Relaxed point defects in PbBa2O4 (I4/mmm)

Each is one defect in a periodic cell, named by the atoms that it adds and removes. Nearby atoms may have rearranged, and its site needn't be the most stable one. Unless it was free, the lattice is the bulk crystal's, which may come from another functional.

O in place of one Pb atom (Ba14O29Pb6, charge +1, atomic moments summing to 0.8 μB), loosely relaxed in r2SCAN:
49
Lattice="2.1643 6.493 -6.6343 2.1643 6.493 6.6343 8.6573 -4.3287 0" pbc="T T T"
O 10.857 2.599 -5.977
Ba 4.265 4.394 -4.812
Ba 8.534 4.387 -4.71
O 10.822 2.482 -4.586
O 6.495 2.171 -4.488
O 6.613 6.557 -4.495
O 8.585 4.334 -2.168
O 4.341 4.424 -2.189
O 4.312 8.526 -2.187
O 8.667 -0.329 -2.109
Ba 2.124 2.049 -1.892
Ba 6.439 2.215 -1.935
Ba 6.49 6.487 -1.926
Ba 2.248 6.562 -1.888
Ba 10.916 6.563 -1.884
O 8.666 2.146 -0.151
O 6.503 -0.086 -0.073
O 4.402 2.187 -0.058
O 10.801 4.274 -0.056
Pb 4.328 0.004 -0.021
Pb 8.653 0.04 -0.024
O 2.145 4.298 -0.046
Pb 4.331 4.34 -0.024
O 6.487 4.348 0.04
Pb 8.644 4.332 -0.025
O 4.29 6.506 0.004
O 8.716 6.487 0.047
O 6.532 8.637 -0.041
O 10.787 8.643 0.002
Pb 4.336 8.674 -0.014
Pb 8.639 8.651 0.003
O 4.305 10.761 0.01
O 8.623 10.812 0.002
O 2.218 0.043 0.059
O 8.649 -2.542 0.27
Ba 2.176 6.527 1.829
Ba 2.313 2.201 1.914
Ba 6.5 2.186 1.917
Ba 10.851 6.446 1.854
Ba 6.458 6.494 1.915
O 8.636 -0.037 2.088
O 8.693 4.207 2.122
O 4.272 4.319 2.142
O 4.319 8.583 2.164
O 10.792 2.158 4.305
O 6.619 2.13 4.495
O 6.442 6.496 4.462
Ba 8.673 4.227 4.712
Ba 4.228 4.491 4.787

O in place of one Pb atom (Ba14O29Pb6, charge -1, atomic moments summing to 0.9 μB), loosely relaxed in r2SCAN:
49
Lattice="2.1643 6.493 -6.6343 2.1643 6.493 6.6343 8.6573 -4.3287 0" pbc="T T T"
O 6.719 4.27 -6.447
O 10.37 2.165 -5.885
Ba 4.226 4.259 -4.79
Ba 8.756 4.579 -4.687
O 10.502 2.123 -4.505
O 8.694 0.065 -2.216
O 8.521 4.247 -2.174
O 4.413 4.55 -2.219
O 4.175 8.474 -2.248
Ba 6.511 2.177 -1.967
Ba 6.448 6.446 -1.962
Ba 2.166 6.479 -1.876
Ba 11.059 6.686 -1.896
Ba 1.938 1.897 -1.845
O 6.509 8.712 -0.316
O 6.469 0.06 -0.182
O 4.325 2.18 -0.207
O 10.79 4.244 -0.06
Pb 4.329 4.305 -0.053
O 2.18 4.364 -0.088
O 8.797 6.531 -0.105
Pb 4.323 8.615 -0.06
Pb 4.344 -0.018 -0.003
Pb 8.654 0.029 -0.037
O 8.609 2.17 -0.027
Pb 8.651 4.351 -0.043
Pb 8.59 8.671 -0.014
O 4.302 10.686 0.015
O 8.668 -2.046 0.069
O 6.496 4.35 0.051
O 4.39 6.488 0.052
O 2.279 -0.067 0.255
O 11.175 8.676 0.399
Ba 10.806 2.14 1.806
Ba 2.19 2.165 1.819
Ba 10.821 6.297 1.899
Ba 6.503 2.213 1.96
Ba 6.483 6.454 1.952
O 4.266 4.205 2.122
O 8.694 4.417 2.121
O 8.436 8.516 2.1
O 4.394 8.616 2.149
O 8.596 0.106 2.156
O 4.654 0.173 2.175
O 10.805 2.171 4.246
O 6.268 6.369 4.468
O 6.984 2.208 4.577
Ba 8.875 4.177 4.759
Ba 4.078 4.637 4.762

O in place of one Pb atom (Ba14O29Pb6, charge -3, atomic moments summing to 0.9 μB), loosely relaxed in r2SCAN:
49
Lattice="2.1643 6.493 -6.6343 2.1643 6.493 6.6343 8.6573 -4.3287 0" pbc="T T T"
Ba 4.407 4.238 -4.821
Ba 8.611 4.407 -4.821
O 6.421 2.208 -4.519
O 6.584 6.403 -4.514
O 10.341 2.608 -4.322
O 2.68 5.987 -4.225
O 4.318 8.594 -2.258
O 8.714 0.158 -2.246
O 4.416 4.265 -2.174
O 8.569 4.266 -2.175
Ba 6.482 2.169 -1.973
Ba 6.507 6.509 -1.972
Ba 2.032 2.01 -1.904
Ba 11.008 6.67 -1.905
Ba 10.775 2.178 -1.765
O 8.624 -2.097 -0.101
O 2.211 -0.024 -0.052
Pb 4.304 0.004 -0.084
O 6.45 0.035 -0.117
Pb 8.638 -0.013 -0.056
O 4.361 6.511 -0.099
O 6.54 8.627 -0.098
Pb 4.349 8.67 -0.062
Pb 8.687 8.662 -0.087
O 8.625 2.15 0.011
O 2.173 4.334 -0.018
Pb 4.329 4.309 -0.021
O 6.492 4.322 -0.013
Pb 8.653 4.35 -0.019
O 10.812 4.343 -0.048
O 8.668 6.484 -0.032
O 10.779 8.671 -0.045
O 4.375 10.753 -0.038
O 4.3 2.177 0.078
Ba 1.918 1.935 1.779
Ba 2.197 6.499 1.797
Ba 11.028 6.7 1.787
Ba 6.478 2.147 1.873
Ba 6.519 6.51 1.875
O 8.585 0.023 2.134
O 8.639 4.294 2.134
O 4.377 4.479 2.124
O 4.349 8.533 2.127
O 10.786 2.143 4.172
O 6.506 2.084 4.375
O 6.467 6.659 4.383
Ba 8.836 4.136 4.729
Ba 4.147 4.498 4.729
O 6.505 4.333 6.475

Ba in place of one O atom (Ba15O27Pb7, charge +2), loosely relaxed in r2SCAN:
49
Lattice="2.1643 6.493 -6.6343 2.1643 6.493 6.6343 8.6573 -4.3287 0" pbc="T T T"
Ba 4.276 4.436 -4.682
Ba 8.607 4.416 -4.552
O 10.781 2.445 -4.49
O 6.46 2.238 -4.44
O 6.47 6.467 -4.366
O 8.676 0.168 -2.291
O 4.437 4.385 -2.086
O 8.898 4.253 -1.981
O 4.059 8.748 -1.988
Ba 2.867 2.192 -1.879
Ba 2.194 6.482 -1.865
Ba 10.786 6.493 -1.858
Ba 6.678 2.108 -1.835
Ba 6.495 6.47 -1.803
Pb 8.659 -4.019 -0.089
Pb 8.658 -0.368 -0.115
O 6.405 8.607 -0.061
O 6.463 -0.238 0.042
O 2.183 0.274 0.015
O 8.716 1.948 0.037
O 4.659 2.142 0.044
O 2.251 4.017 -0.026
O 6.583 4.38 0.024
O 10.751 9.016 0.011
O 8.314 10.846 0.012
Pb 4.327 0 0.128
Pb 8.722 4.247 0.137
Pb 4.447 4.327 0.075
O 4.247 6.505 0.122
O 8.724 6.482 0.135
Pb 4.27 8.728 0.123
Pb 8.538 8.666 0.054
O 4.279 11.031 0.063
O 10.827 4.359 0.638
Ba 2.038 5.862 1.8
Ba 10.902 7.125 1.789
Ba 6.574 2.046 1.941
Ba 6.49 6.51 1.925
Ba 2.228 2.094 2.08
O 8.696 -0.275 2.156
O 4.3 4.251 2.211
O 4.588 8.802 2.24
O 8.464 4.114 2.255
Ba 10.85 4.333 3.269
O 2.133 6.354 4.381
O 6.456 2.088 4.542
O 6.503 6.5 4.543
Ba 7.99 4.317 4.753
Ba 4.141 4.388 4.788

Ba in place of one O atom (Ba15O27Pb7, charge +4), loosely relaxed in r2SCAN:
49
Lattice="2.1643 6.493 -6.6343 2.1643 6.493 6.6343 8.6573 -4.3287 0" pbc="T T T"
O 6.549 4.326 -6.593
Ba 8.7 4.933 -4.907
Ba 4.422 4.13 -4.719
O 6.64 6.624 -4.492
O 6.313 2.052 -4.437
Ba 8.594 2.16 -3.351
O 8.7 -0.256 -2.318
O 8.794 4.551 -2.334
O 4.401 8.714 -2.155
O 4.319 4.338 -2.129
Ba 2.082 2.202 -1.954
Ba 10.861 6.478 -2.005
Ba 2.783 6.508 -1.851
Ba 6.647 6.483 -1.924
Ba 5.87 2.116 -1.839
O 8.688 2.161 -0.725
O 6.448 0.146 -0.206
Pb 8.677 0.091 -0.186
Pb 8.68 4.229 -0.187
O 10.913 4.099 -0.116
O 6.524 4.212 -0.079
O 2.186 4.492 -0.06
O 6.627 8.646 -0.136
O 4.081 2.181 -0.002
Pb 4.366 4.339 0.046
O 8.776 6.429 -0.015
O 4.543 6.489 -0.01
Pb 8.789 8.616 0.049
Pb 4.478 8.675 -0.033
O 8.669 -2.153 0.105
Pb 4.165 0.007 0.067
O 4.324 10.872 0.128
O 1.974 -0.01 0.594
O 10.994 8.679 0.648
Ba 10.786 5.879 1.741
Ba 6.547 2.231 1.933
Ba 2.225 2.397 1.905
Ba 2.181 6.438 1.881
Ba 6.515 6.451 1.891
O 8.621 0.248 1.97
O 8.722 4.08 1.986
O 4.46 8.637 2.091
O 4.374 4.302 2.165
O 10.782 2.2 4.433
O 6.89 2.17 4.571
Ba 8.636 4.338 4.647
O 6.151 6.496 4.58
Ba 4.387 4.307 4.715
Pb 10.808 2.185 6.505

Ba in place of one O atom (Ba15O27Pb7, charge +3, atomic moments summing to 0.7 μB), loosely relaxed in r2SCAN:
49
Lattice="2.1643 6.493 -6.6343 2.1643 6.493 6.6343 8.6573 -4.3287 0" pbc="T T T"
Ba 4.3 4.383 -4.671
Ba 8.597 4.418 -4.564
O 6.477 2.26 -4.45
O 10.779 2.47 -4.523
O 6.468 6.472 -4.388
O 8.654 0.125 -2.245
O 4.427 4.371 -2.085
O 8.905 4.27 -1.979
O 4.053 8.727 -1.985
Ba 2.836 2.179 -1.881
Ba 2.208 6.513 -1.877
Ba 10.776 6.47 -1.869
Ba 6.659 2.162 -1.847
Ba 6.498 6.472 -1.815
Pb 8.661 -4.166 -0.07
Pb 8.654 -0.19 -0.086
O 6.408 8.596 -0.06
O 6.492 -0.254 0.034
O 2.153 0.287 0.008
O 4.656 2.135 0.031
O 2.209 3.99 -0.015
O 6.579 4.385 0.007
Pb 8.545 8.673 0.045
O 10.792 9.028 0.012
O 8.319 10.849 0.008
Pb 4.326 -0.001 0.12
O 8.731 2 0.061
Pb 4.439 4.316 0.062
Pb 8.723 4.28 0.14
O 4.224 6.481 0.119
O 8.747 6.503 0.131
Pb 4.269 8.699 0.127
O 4.268 10.976 0.081
O 10.826 4.353 0.637
Ba 2.098 5.856 1.829
Ba 10.861 7.131 1.819
Ba 6.49 6.504 1.931
Ba 6.541 2.106 1.957
O 8.704 -0.303 2.119
Ba 2.238 2.094 2.069
O 4.309 4.23 2.197
O 4.591 8.758 2.235
O 8.446 4.164 2.251
Ba 10.845 4.334 3.257
O 2.153 6.39 4.417
O 6.454 2.103 4.544
O 6.501 6.498 4.559
Ba 4.159 4.339 4.779
Ba 8.011 4.326 4.755

Ba in place of one O atom (Ba15O27Pb7, charge +1, atomic moments summing to 0.9 μB), loosely relaxed in r2SCAN:
49
Lattice="2.1643 6.493 -6.6343 2.1643 6.493 6.6343 8.6573 -4.3287 0" pbc="T T T"
Ba 4.259 4.455 -4.687
Ba 8.641 4.411 -4.547
O 6.415 2.22 -4.424
O 10.793 2.413 -4.421
O 6.475 6.465 -4.341
O 8.688 0.227 -2.353
O 4.443 4.391 -2.09
O 8.896 4.261 -1.986
O 4.061 8.74 -1.993
Ba 2.881 2.187 -1.874
Ba 2.183 6.467 -1.852
Ba 6.688 2.096 -1.842
Ba 6.497 6.472 -1.796
Ba 10.8 6.517 -1.85
Pb 8.657 -3.978 -0.116
Pb 8.659 -0.381 -0.137
O 6.396 8.606 -0.064
O 2.226 0.262 0.03
O 8.704 1.976 0.038
O 4.69 2.145 0.035
O 2.296 4.013 -0.018
O 6.59 4.381 0.014
O 10.689 9.011 0.023
O 8.286 10.841 0.008
O 6.432 -0.237 0.056
Pb 4.328 -0.001 0.14
Pb 4.458 4.323 0.081
Pb 8.724 4.253 0.134
O 4.271 6.51 0.124
O 8.708 6.476 0.134
Pb 4.268 8.729 0.123
Pb 8.526 8.667 0.063
O 4.29 11.011 0.058
O 10.826 4.353 0.644
Ba 2.035 5.863 1.775
Ba 10.922 7.126 1.769
Ba 6.586 2.032 1.94
Ba 6.498 6.509 1.923
Ba 2.197 2.095 2.083
O 8.692 -0.246 2.212
O 4.341 4.254 2.221
O 4.581 8.799 2.248
O 8.456 4.132 2.261
Ba 10.844 4.329 3.278
O 2.117 6.282 4.298
O 6.436 2.085 4.536
O 6.51 6.502 4.525
Ba 7.97 4.313 4.76
Ba 4.131 4.405 4.786

Ba in place of one Pb atom (Ba15O28Pb6, charge -2), loosely relaxed in r2SCAN:
49
Lattice="2.1643 6.493 -6.6343 2.1643 6.493 6.6343 8.6573 -4.3287 0" pbc="T T T"
O 6.499 4.331 -6.608
Ba 4.262 4.294 -4.679
Ba 8.461 4.307 -4.694
O 6.283 2.152 -4.431
O 6.695 6.517 -4.436
O 2.067 5.654 -4.209
O 4.243 8.069 -2.252
O 8.7 4.391 -2.173
O 4.441 4.365 -2.136
O 8.586 -0.172 -2.015
Ba 2.181 2.268 -2.017
Ba 6.473 2.121 -1.896
Ba 2.166 6.394 -1.908
Ba 6.439 6.446 -1.926
Ba 10.581 6.485 -1.943
O 4.33 10.612 -0.836
O 8.624 2.176 -0.172
Pb 4.299 8.636 -0.163
O 6.463 8.681 -0.14
Pb 4.425 0.015 0.012
O 6.53 -0.024 0.043
O 4.445 2.19 -0.029
O 2.199 4.274 -0.046
Pb 4.352 4.338 0.012
O 6.494 4.316 -0.02
Pb 8.636 4.321 -0.009
O 8.519 6.468 -0.008
Pb 8.564 8.646 0.012
Pb 8.689 0.017 0.146
O 2.391 0.084 0.066
O 10.79 4.385 0.072
O 10.597 8.553 0.082
O 4.365 6.481 0.201
O 8.657 -1.971 0.776
Ba 2.382 2.179 1.949
Ba 6.54 2.197 1.927
Ba 10.81 2.252 1.898
Ba 6.513 6.54 1.902
Ba 10.816 6.397 2.013
O 4.441 8.846 1.999
O 8.521 4.321 2.137
O 8.723 0.544 2.249
O 4.315 4.237 2.174
O 10.922 3.019 4.191
O 6.608 6.479 4.449
O 6.431 2.208 4.457
Ba 4.569 4.357 4.692
Ba 8.712 4.364 4.678
Ba 2.166 6.482 6.608

Ba in place of one Pb atom (Ba15O28Pb6, charge -1, atomic moments summing to 0.9 μB), loosely relaxed in r2SCAN:
49
Lattice="2.1643 6.493 -6.6343 2.1643 6.493 6.6343 8.6573 -4.3287 0" pbc="T T T"
O 6.501 4.331 -6.603
Ba 4.325 4.271 -4.699
Ba 8.49 4.326 -4.701
O 6.284 2.172 -4.433
O 6.719 6.523 -4.44
O 2.057 5.828 -4.295
O 8.703 4.381 -2.172
O 4.253 8.079 -2.239
O 8.638 -0.206 -2.065
O 4.38 4.39 -2.142
Ba 2.227 2.29 -1.971
Ba 10.588 6.474 -1.952
Ba 6.477 2.127 -1.901
Ba 2.18 6.436 -1.895
Ba 6.448 6.464 -1.927
O 4.312 10.609 -0.777
O 8.646 2.168 -0.187
O 4.417 2.199 -0.062
Pb 4.302 8.636 -0.135
O 6.461 8.671 -0.094
Pb 4.422 0.02 0.014
O 6.531 -0.014 -0.007
O 2.198 4.344 -0.032
Pb 4.355 4.347 0.017
O 6.493 4.318 -0.016
Pb 8.632 4.313 -0.013
O 8.545 6.46 0.016
Pb 8.568 8.642 0.01
Pb 8.684 0.017 0.114
O 2.389 0.073 0.092
O 10.79 4.317 0.055
O 10.602 8.558 0.065
O 4.342 6.491 0.227
O 8.674 -1.971 0.699
Ba 6.532 2.183 1.928
Ba 10.789 2.209 1.89
Ba 6.513 6.537 1.907
Ba 2.374 2.191 1.955
Ba 10.76 6.369 1.969
O 4.393 8.897 2.044
O 8.591 4.302 2.144
O 8.711 0.524 2.234
O 4.309 4.239 2.174
O 10.933 2.843 4.279
O 6.416 2.213 4.461
O 6.601 6.453 4.451
Ba 4.544 4.344 4.699
Ba 8.649 4.374 4.702
Ba 2.168 6.478 6.615

Pb in place of one O atom (Ba14O27Pb8, charge +2), loosely relaxed in r2SCAN:
49
Lattice="2.1643 6.493 -6.6343 2.1643 6.493 6.6343 8.6573 -4.3287 0" pbc="T T T"
Ba 4.238 4.602 -4.689
Ba 8.559 4.278 -4.596
O 6.576 2.156 -4.4
O 10.771 2.317 -4.418
O 6.581 6.487 -4.397
O 8.763 0.247 -2.221
O 4.473 8.719 -2.051
O 4.607 4.328 -2.042
O 8.479 4.27 -2.033
Ba 6.691 2.143 -1.86
Ba 2.939 2.228 -1.945
Ba 2.186 6.5 -1.892
Ba 10.853 6.548 -1.901
Ba 6.497 6.507 -1.839
O 10.818 4.36 -0.213
Pb 8.623 -3.953 -0.076
O 6.526 -0.357 -0.053
Pb 8.686 -0.163 -0.095
O 2.242 4.063 -0.111
O 10.655 8.829 -0.117
O 2.239 0.266 -0.004
Pb 4.356 -0.01 0.097
O 8.667 2.033 0.118
O 4.671 2.133 0.087
Pb 4.497 4.317 0.109
Pb 8.712 4.301 0.086
O 4.374 6.499 0.066
O 8.595 6.492 0.086
Pb 4.269 8.738 0.075
Pb 8.493 8.666 0.119
O 8.354 10.847 0.095
O 4.287 11.007 0.068
O 6.626 4.271 0.524
O 6.351 8.746 0.491
Ba 2.166 6.1 1.717
Ba 10.881 6.902 1.782
Ba 6.541 1.936 1.983
Ba 2.277 2.17 2.032
Ba 6.49 6.524 1.965
O 8.705 -0.31 2.077
O 4.2 4.294 2.205
O 9.088 4.262 2.264
O 3.902 8.648 2.27
Pb 10.813 4.266 3.664
O 10.708 1.917 4.256
O 6.54 6.505 4.533
O 6.159 2.173 4.588
Ba 7.878 4.231 4.679
Ba 4.097 4.402 4.785

Pb in place of one O atom (Ba14O27Pb8, charge +4), loosely relaxed in r2SCAN:
49
Lattice="2.1643 6.493 -6.6343 2.1643 6.493 6.6343 8.6573 -4.3287 0" pbc="T T T"
O 6.531 4.31 -6.585
Ba 8.689 4.839 -4.914
Ba 4.448 4.145 -4.696
O 6.627 6.593 -4.485
O 6.616 2.08 -4.313
Pb 8.643 2.134 -3.265
O 8.598 -0.187 -2.359
O 8.703 4.49 -2.353
O 4.343 4.353 -2.112
O 4.537 8.652 -2.136
Ba 2.074 2.226 -1.96
Ba 10.859 6.497 -2.022
Ba 2.816 6.522 -1.899
Ba 6.643 6.487 -1.908
Ba 5.892 2.129 -1.812
O 8.57 2.16 -0.85
O 6.426 0.126 -0.189
Pb 8.648 0.103 -0.202
O 10.907 4.114 -0.174
Pb 8.676 4.217 -0.2
O 2.156 4.532 -0.1
O 8.676 -2.131 0.042
O 4.048 2.188 0.02
O 6.516 4.23 -0.012
O 8.785 6.432 -0.039
Pb 4.495 8.664 -0.014
O 4.355 10.853 0.003
Pb 4.162 0.009 0.076
Pb 4.347 4.345 0.058
O 4.547 6.491 0.059
O 6.682 8.601 0.057
Pb 8.839 8.614 0.067
O 1.951 -0.011 0.643
O 11.009 8.657 0.627
Ba 10.805 5.952 1.707
Ba 6.517 2.203 1.943
Ba 2.199 2.414 1.911
Ba 6.535 6.406 1.911
Ba 2.204 6.462 1.878
O 8.618 0.267 1.954
O 8.735 4.064 1.957
O 4.435 8.686 2.1
O 4.339 4.305 2.18
O 10.745 2.239 4.423
O 6.865 2.171 4.568
Ba 8.652 4.331 4.625
O 6.114 6.498 4.599
Ba 4.408 4.265 4.736
Pb 10.817 2.185 6.497

Pb in place of one O atom (Ba14O27Pb8, charge +3, atomic moments summing to 0.9 μB), loosely relaxed in r2SCAN:
49
Lattice="2.1643 6.493 -6.6343 2.1643 6.493 6.6343 8.6573 -4.3287 0" pbc="T T T"
O 6.529 4.313 -6.572
Ba 8.71 4.846 -4.908
Ba 4.437 4.126 -4.702
O 6.729 6.633 -4.456
O 6.559 2.066 -4.266
Pb 8.607 2.119 -3.288
O 8.615 -0.181 -2.394
O 8.703 4.494 -2.364
O 4.526 8.606 -2.178
O 4.351 4.372 -2.131
Ba 2.065 2.196 -1.953
Ba 10.85 6.52 -2.014
Ba 2.791 6.517 -1.924
Ba 6.643 6.49 -1.917
Ba 5.883 2.133 -1.799
O 8.552 2.162 -0.856
O 6.433 0.116 -0.201
Pb 8.655 0.113 -0.201
O 10.894 4.095 -0.179
Pb 8.671 4.216 -0.204
O 2.166 4.554 -0.1
O 8.686 -2.075 0.039
O 4.049 2.205 0.023
O 6.511 4.239 -0.004
O 8.768 6.415 -0.039
Pb 4.484 8.648 -0.028
O 6.671 8.597 0.045
O 4.362 10.802 -0.01
Pb 4.184 0.01 0.086
Pb 4.344 4.354 0.058
O 4.538 6.489 0.054
Pb 8.816 8.611 0.056
O 2.048 -0.027 0.632
O 10.92 8.641 0.586
Ba 10.81 5.942 1.695
Ba 6.513 2.199 1.948
Ba 2.202 2.415 1.904
Ba 6.54 6.413 1.918
Ba 2.206 6.466 1.904
O 8.63 0.3 1.987
O 8.745 4.059 1.97
O 4.426 8.662 2.12
O 4.334 4.321 2.194
O 6.849 2.179 4.531
O 10.766 2.238 4.462
Ba 8.665 4.324 4.634
O 6.139 6.506 4.566
Ba 4.406 4.286 4.743
Pb 10.824 2.184 6.575

Pb in place of one Ba atom (Ba13O28Pb8, charge +2), loosely relaxed in r2SCAN:
49
Lattice="2.1643 6.493 -6.6343 2.1643 6.493 6.6343 8.6573 -4.3287 0" pbc="T T T"
Ba 4.383 4.341 -4.642
Ba 8.601 4.321 -4.641
O 6.603 2.271 -4.446
O 6.393 6.391 -4.447
O 10.809 2.16 -3.608
O 8.5 -0.514 -2.076
O 4.404 3.912 -2.132
O 8.588 4.76 -2.127
O 4.483 9.166 -2.077
Ba 2.177 2.163 -1.959
Ba 10.807 6.492 -1.957
Ba 6.379 2.13 -1.918
Ba 6.593 6.528 -1.917
Pb 10.82 2.164 -1.569
O 8.817 2.151 -0.585
O 4.162 6.506 -0.577
O 10.836 4.058 -0.371
O 2.147 4.596 -0.373
Pb 4.332 4.298 -0.055
Pb 8.625 -0.065 -0.031
O 6.492 4.336 0.042
Pb 8.652 4.359 -0.049
Pb 4.359 8.724 -0.031
O 2.098 -0.07 0.118
Pb 4.308 0 0.052
O 6.477 0.083 0.11
O 6.508 8.573 0.118
Pb 8.678 8.656 0.054
O 10.891 8.734 0.095
O 4.183 2.16 0.262
O 8.815 6.497 0.274
O 8.733 -2.246 0.399
O 4.256 10.906 0.389
Ba 6.532 2.165 1.937
Ba 10.817 2.165 1.938
Ba 6.46 6.491 1.934
O 8.683 4.026 2.05
O 4.291 4.62 2.047
O 4.241 8.41 2.05
O 8.74 0.252 2.051
Ba 2.145 2.013 2.084
Ba 10.856 6.663 2.091
O 6.493 2.078 4.537
O 2.187 6.507 4.45
O 6.483 6.571 4.532
Ba 8.598 4.285 4.683
Ba 4.383 4.37 4.686
Pb 2.167 6.496 6.534
O 6.491 4.328 6.57

Pb in place of one Ba atom (Ba13O28Pb8, charge +1, atomic moments summing to 0.9 μB), loosely relaxed in r2SCAN:
49
Lattice="2.1643 6.493 -6.6343 2.1643 6.493 6.6343 8.6573 -4.3287 0" pbc="T T T"
Pb 2.165 6.496 -6.614
Ba 4.367 4.339 -4.635
Ba 8.62 4.324 -4.637
O 6.595 2.274 -4.44
O 6.397 6.384 -4.439
O 10.813 2.165 -4.132
O 8.49 -0.4 -2.103
O 4.398 3.954 -2.122
O 8.588 4.711 -2.125
O 4.498 9.059 -2.1
Ba 2.145 2.141 -1.915
Ba 6.393 2.131 -1.909
Ba 6.588 6.527 -1.906
Ba 10.825 6.51 -1.917
Pb 2.168 6.491 -1.706
O 8.764 2.161 -0.466
O 4.223 6.495 -0.451
O 10.838 4.116 -0.281
O 2.148 4.537 -0.278
Pb 8.638 -0.023 -0.023
Pb 4.326 4.31 -0.034
Pb 8.661 4.349 -0.037
Pb 4.347 8.68 -0.019
O 2.116 -0.037 0.075
Pb 4.315 -0.003 0.06
O 6.481 0.053 0.132
O 6.494 4.328 0.066
O 6.504 8.61 0.137
Pb 8.67 8.66 0.06
O 10.871 8.697 0.062
O 8.712 -2.206 0.273
O 4.238 2.159 0.26
O 8.749 6.498 0.265
O 4.276 10.867 0.267
Ba 2.173 6.497 1.926
Ba 6.435 6.481 1.95
Ba 2.143 2.101 2.028
Ba 6.545 2.173 1.954
Ba 10.842 6.56 2.026
O 8.743 0.223 2.089
O 8.699 4.076 2.089
O 4.284 4.567 2.092
O 4.244 8.449 2.094
O 6.484 2.078 4.543
O 2.171 6.494 4.511
O 6.497 6.584 4.541
Ba 8.665 4.271 4.725
Ba 4.325 4.393 4.727
O 6.493 4.329 6.566
